Relaxed structures from a DFT study of the reaction HF* → F* + H* on Ir(211) precovered with 14.6 F per nm²

They can include metastable forms and reference structures, such as a clean host or a free molecule. Learned potentials proposed many of the starting structures, and made any amorphous part.

A slab (F16Ir72), relaxed in rev-vdW-DF2 with the first 36 atoms held:
88
Lattice="10.5678 0 0 -2.1136 10.3543 0 0 0 25" pbc="T T F"
Ir 9.511 0.863 6
Ir 7.397 2.589 6
Ir 5.284 4.314 6
Ir 3.17 6.04 6
Ir 1.057 7.766 6
Ir -1.057 9.492 6
Ir 3.523 0 6.788
Ir 1.409 1.726 6.788
Ir -0.705 3.451 6.788
Ir 7.75 5.177 6.788
Ir 5.636 6.903 6.788
Ir 3.523 8.629 6.788
Ir 5.988 0.863 7.575
Ir 3.875 2.589 7.575
Ir 1.761 4.314 7.575
Ir -0.352 6.04 7.575
Ir 8.102 7.766 7.575
Ir 5.988 9.492 7.575
Ir 0 0 8.363
Ir 8.454 1.726 8.363
Ir 6.341 3.451 8.363
Ir 4.227 5.177 8.363
Ir 2.114 6.903 8.363
Ir 0 8.629 8.363
Ir 2.466 0.863 9.151
Ir 0.352 2.589 9.151
Ir 8.806 4.314 9.151
Ir 6.693 6.04 9.151
Ir 4.579 7.766 9.151
Ir 2.466 9.492 9.151
Ir 7.045 0 9.938
Ir 4.932 1.726 9.938
Ir 2.818 3.451 9.938
Ir 0.705 5.177 9.938
Ir -1.409 6.903 9.938
Ir 7.045 8.629 9.938
Ir 9.492 0.832 10.732
Ir 7.396 2.567 10.708
Ir 5.264 4.304 10.705
Ir 3.151 6.024 10.722
Ir 1.033 7.747 10.728
Ir -1.071 9.469 10.731
Ir 1.402 1.722 11.499
Ir 9.855 3.439 11.505
Ir 7.732 5.145 11.507
Ir 5.64 6.875 11.472
Ir 3.503 8.628 11.468
Ir 1.394 10.344 11.509
Ir 5.996 0.864 12.332
Ir 3.882 2.584 12.318
Ir 1.755 4.331 12.338
Ir -0.37 6.032 12.339
Ir 6.022 9.504 12.33
Ir 8.094 7.755 12.352
Ir 8.488 1.776 13.045
Ir 6.318 3.43 13.027
Ir 4.262 5.216 13.04
Ir 0.036 8.667 13.049
Ir 0.064 0.052 13.054
Ir 2.158 6.966 13.053
Ir 4.592 7.77 13.734
Ir 2.493 0.904 13.798
Ir 0.375 2.62 13.798
Ir 8.781 4.31 13.81
Ir 6.685 6.009 13.804
Ir 2.499 9.506 13.791
Ir 4.967 1.77 14.592
Ir 2.789 3.4 14.597
Ir 0.606 5.095 14.619
Ir 9.061 6.781 14.615
Ir 6.911 8.474 14.62
Ir 4.857 10.226 14.596
F 8.286 1.394 15.085
F 3.951 5.059 15.119
F 1.912 6.653 15.115
F -0.231 8.355 15.093
F 8.212 10.041 15.077
F 0.038 2.173 15.63
F 8.37 3.844 15.627
F 6.319 5.52 15.634
F 2.209 0.51 15.652
F 2.185 9.132 15.654
F 5.954 0.909 16.17
F 3.972 2.617 16.185
F 1.666 4.163 16.187
F -0.482 5.88 16.223
F 7.949 7.593 16.207
F 5.783 9.274 16.231
